Relaxed surfaces of LiZnAsSe4 (I-4)

Miller indices refer to the conventional cell with roughly a = 5.9 Å, c = 9.8 Å. A slab's termination, or an adsorbate's site, needn't be the most stable one. Unless it was free, the lattice is the bulk crystal's, which may come from another functional.

A (101) slab (3 As, 3 Li, 12 Se and 3 Zn atoms), relaxed in r2SCAN with the first 7 atoms held:
21
Lattice="6.0922 0 0 -3.0461 5.7509 0 0 0 28.0557" pbc="T T F"
Se 1.479 0.202 12.197
Zn 0 4.137 12.696
Se 4.708 2.225 13.35
As 0 0.455 13.988
Se 1.567 4.486 14.546
Li 3.046 2.524 15.28
Se 1.385 0.659 15.858
Se 1.325 3.404 6.926
Zn 2.688 1.874 8.148
Se -1.503 5.509 8.075
As -0.051 3.792 8.755
Se 4.659 2.001 9.415
Li 0.031 0.009 10.156
Se 1.342 3.955 10.611
Se 4.504 2.625 17.356
Zn -0.05 0.825 17.929
Se 1.621 4.603 18.276
As 3.019 2.925 19.169
Se 1.552 1.158 19.711
Li -0.198 4.745 20.014
Se 4.092 3.373 21.093

A (100) slab (4 As, 4 Li, 16 Se and 4 Zn atoms), relaxed in r2SCAN:
28
Lattice="6.0922 0 0 0 9.7558 0 0 0 26.1559" pbc="T T F"
Se 1.873 8.719 7.016
Se 4.425 6.051 7.14
As 3.001 7.377 8.414
Li 0.144 9.439 8.665
Zn 5.783 5.402 8.967
Se 4.707 3.517 10.016
Se 1.664 6.164 9.962
Se 4.436 8.352 10.027
Se 1.496 1.255 10.147
Zn 3.085 9.73 11.514
As 0.022 2.417 11.553
Li 3.098 4.787 11.551
Se 4.622 1.256 12.925
Se 1.361 3.641 13.009
Se 1.685 8.519 13.147
Se 4.516 6.134 13.231
Zn 6.053 4.852 14.642
As 3.024 7.295 14.603
Li 6.04 9.665 14.605
Se 1.55 6.133 16.009
Se 4.702 3.474 16.129
Se 4.432 8.395 16.14
Se 1.382 1.286 16.194
Zn 3.356 0.524 17.189
Li 2.902 4.562 17.491
As 0.045 2.499 17.742
Se 4.713 1.173 19.016
Se 1.173 3.841 19.14

A (101) slab (6 As, 6 Li, 24 Se and 6 Zn atoms), relaxed in r2SCAN with the first 18 atoms held:
42
Lattice="6.0922 0 0 0 11.5018 0 0 0 29.5622" pbc="T T F"
Li 3.046 2.524 11.619
Li 0 8.275 11.619
Se 1.385 0.659 12.197
Se 4.431 6.409 12.197
Se 4.525 2.726 13.704
Se 1.479 8.477 13.704
Zn 0 0.911 14.203
Zn 3.046 6.661 14.203
Se 1.662 4.749 14.856
Se 4.708 10.5 14.856
As 3.046 2.979 15.494
As 0 8.73 15.494
Se 1.567 1.259 16.053
Se 4.613 7.01 16.053
Li 0 5.048 16.786
Li 3.046 10.799 16.786
Se 4.431 3.183 17.365
Se 1.385 8.933 17.365
Se 4.934 10.261 7.372
Se 4.447 5.78 8.522
Se 0.786 10.938 8.464
Zn 3.721 9.4 9.203
Se 4.604 2.159 9.649
Se 1.769 8.043 9.558
Zn 5.776 4.244 9.759
As 3.032 6.197 10.328
As 5.914 0.369 10.497
Se 1.594 4.494 11.089
Se 4.444 10.26 11.307
Se 4.545 11.014 18.826
Se 1.367 5.171 18.874
Zn 5.971 9.077 19.333
Zn 3.087 3.588 19.45
Se 1.72 1.56 19.959
Se 4.687 7.193 20.097
As 3.013 11.236 20.607
As 0.179 5.571 20.908
Se 1.622 9.406 21.039
Se 4.659 3.813 21.258
Li 5.76 1.531 21.414
Li 3.972 8.737 21.973
Se 4.25 11.302 22.541

A (112) slab (8 As, 8 Li, 32 Se and 8 Zn atoms), relaxed in r2SCAN with the first 20 atoms held:
56
Lattice="8.6157 0 0 0 13.0156 0 0 0 26.9757" pbc="T T F"
As 6.462 2.449 11.2
Li 0 5.703 11.2
Zn 4.308 5.703 11.2
As 6.462 8.957 11.2
Li 0 12.211 11.2
Zn 4.308 12.211 11.2
Se 6.528 2.918 13.488
Se 6.528 9.425 13.488
Se 4.179 6.129 13.609
Se 4.179 12.636 13.609
Se 2.087 3.089 13.682
Se 0.129 6.217 13.709
Se 2.087 9.597 13.682
Se 0.129 12.725 13.709
Zn 0 2.047 14.429
Li 4.308 2.047 14.429
As 2.154 5.301 14.429
Zn 0 8.555 14.429
Li 4.308 8.555 14.429
As 2.154 11.809 14.429
Se 3.648 0.142 6.586
Se 3.409 6.882 6.582
Se 2.695 2.311 6.79
Se 2.748 9.157 7.231
Zn 0.472 1.627 7.311
Se 0.043 12.339 7.274
Se 8.435 6.636 7.507
As 1.852 5.522 7.81
Se 7.49 3.266 7.963
As 2.191 11.806 7.983
Zn 0.761 8.561 8.482
Li 4.052 1.463 8.783
Li 4.133 7.829 8.871
Se 2.28 -0.001 10.105
Se 8.43 3.303 10.086
Se 2.235 6.412 10.103
Se 4.586 9.948 10.302
Se 6.377 0.243 10.392
Se 4.515 3.406 10.401
Se 6.353 6.751 10.406
Se 8.565 9.725 10.455
Li 8.212 5.258 16.559
Se 2.254 5.882 16.674
Se 2.275 12.261 16.707
Se 8.405 2.726 16.76
Se 8.472 8.897 16.823
Se 4.449 2.61 16.896
Se 4.421 9.107 16.9
Zn 4.569 11.517 16.896
Se 6.623 12.647 16.858
Zn 4.457 4.956 17.102
As 6.504 1.812 17.886
As 6.438 8.421 17.916
Se 6.324 6.025 18.097
Li 8.031 11.017 18.248
Se 6.721 9.459 19.884

A (301) slab (6 As, 6 Li, 24 Se and 6 Zn atoms), relaxed in r2SCAN with the first 16 atoms held:
42
Lattice="6.0922 0 0 -3.0461 14.9474 0 0 0 27.278" pbc="T T F"
Se 1.662 8.603 11.388
Se -1.479 11.139 11.729
Zn 0 4.776 12.102
Se 1.385 13.397 12.296
As 3.046 7.163 12.599
Se 1.479 0.91 12.994
Li 0 9.551 13.096
Se 4.708 3.207 13.376
Se 1.567 5.742 13.717
Zn 0 14.327 14.09
Se 4.431 8.001 14.284
As 0 1.767 14.587
Se 1.479 10.462 14.982
Li 3.046 4.155 15.084
Se -1.385 12.758 15.364
Se 4.613 0.346 15.705
Se 1.286 2.095 6.994
Se 4.822 4.731 7.398
As -0.124 3.158 8.508
Zn 2.639 1.149 8.685
Se 1.292 11.681 8.975
Li 3.15 5.102 9.21
Se -1.494 14.047 9.38
Se 4.632 1.662 9.786
Se 1.318 3.778 10.282
Zn 2.672 10.604 10.564
As -0.062 12.648 10.597
Se 4.509 6.31 10.979
Li 6.057 0.049 11.144
Zn 3.024 8.941 16.107
Se 1.41 2.577 16.287
As 0.031 11.354 16.63
Se 4.468 5.152 16.914
Li 2.861 13.408 16.908
Se 1.682 7.295 17.336
Zn 0.352 4.215 17.729
Se -1.486 9.899 17.688
Se 1.143 12.315 18.338
As 3.135 6.005 18.691
Li -0.113 8.147 18.892
Se 1.736 4.402 19.636
Se 4.293 6.978 20.341
